Relaxed structures: F-43m GaAs(110) on Fm-3m Li2S(110)

1 cell of GaAs(110) on 1 of Li2S(110), with [1-10] along [1-10]; the film is strained by +0.2% and +0.2% in the plane and +0.0% along its normal. The learned potential PET-MAD placed the film on the substrate, for up to three pairs of terminations. DFT then relaxed up to 6 Å on each side of the interface, with the rest of the substrate held and the rest of the film rigid, and the same atoms of each slab alone.

The interface (12 As, 12 Ga, 18 Li and 9 S atoms), relaxed in r2SCAN+rVV10:
51
Lattice="4.0021 0 0 0 5.6598 0 0 0 53.76" pbc="T T F"
S 0.004 0 6.778
Li 2.003 1.264 6.848
Li 2.004 4.395 6.842
Li 0.001 1.399 8.75
S 2.002 2.831 8.708
Li 0 4.262 8.751
Li 2.001 1.413 10.739
Li 2.003 4.248 10.738
S 0.001 0 10.756
Li 0 1.415 12.73
S 2.001 2.83 12.73
Li 0 4.245 12.73
S 0 0 14.731
Li 2.001 1.415 14.731
Li 2.001 4.245 14.731
Li 0 1.415 16.732
S 2.001 2.83 16.732
Li 0 4.245 16.732
Li 2.001 1.414 18.723
Li 2.001 4.247 18.725
S 0 5.659 18.729
Li 0 1.435 20.706
S 2.001 2.836 20.701
Li 0 4.224 20.732
Li 2.001 1.318 22.564
S 0 5.638 22.718
Li 2.001 4.177 22.867
As 2.002 2.483 24.776
Ga 0.001 1.087 24.916
Ga 2.002 3.779 26.821
As 0.001 5.183 26.789
Ga 0.001 0.95 28.788
As 2.002 2.361 28.803
Ga 2.002 3.782 30.789
As 0.001 5.197 30.789
Ga 0.001 0.953 32.787
As 2.002 2.368 32.787
Ga 2.002 3.782 34.785
As 0.001 5.197 34.785
Ga 0.001 0.953 36.783
As 2.002 2.368 36.783
Ga 2.002 3.782 38.781
As 0.001 5.197 38.781
Ga 0.001 0.953 40.779
As 2.002 2.368 40.779
Ga 2.004 3.799 42.76
As 0.003 5.223 42.792
As 2.006 2.357 44.755
Ga 0.006 0.94 44.857
Ga 1.999 4.188 46.335
As 4.001 5.377 47.007

The strained slab of F-43m GaAs(110) alone (12 As and 12 Ga atoms), relaxed in r2SCAN+rVV10:
24
Lattice="4.0021 0 0 0 5.6598 0 0 0 35.84" pbc="T T F"
As 2.002 2.546 6.7
Ga 4.002 1.355 7.369
Ga 2.007 3.768 8.848
As 0.005 5.185 8.947
Ga 0.001 0.964 10.943
As 2.002 2.387 10.91
Ga 2.001 3.779 12.922
As 0 5.194 12.922
Ga 0 0.949 14.921
As 2.001 2.364 14.921
Ga 2.001 3.779 16.919
As 0 5.194 16.919
Ga 0 0.949 18.916
As 2.001 2.364 18.916
Ga 2.001 3.779 20.915
As 0 5.194 20.915
Ga 0 0.949 22.913
As 2.001 2.364 22.913
Ga 2.003 3.796 24.893
As 0.002 5.22 24.925
As 2.005 2.354 26.889
Ga 0.005 0.937 26.99
Ga 1.998 4.184 28.469
As 4 5.373 29.14
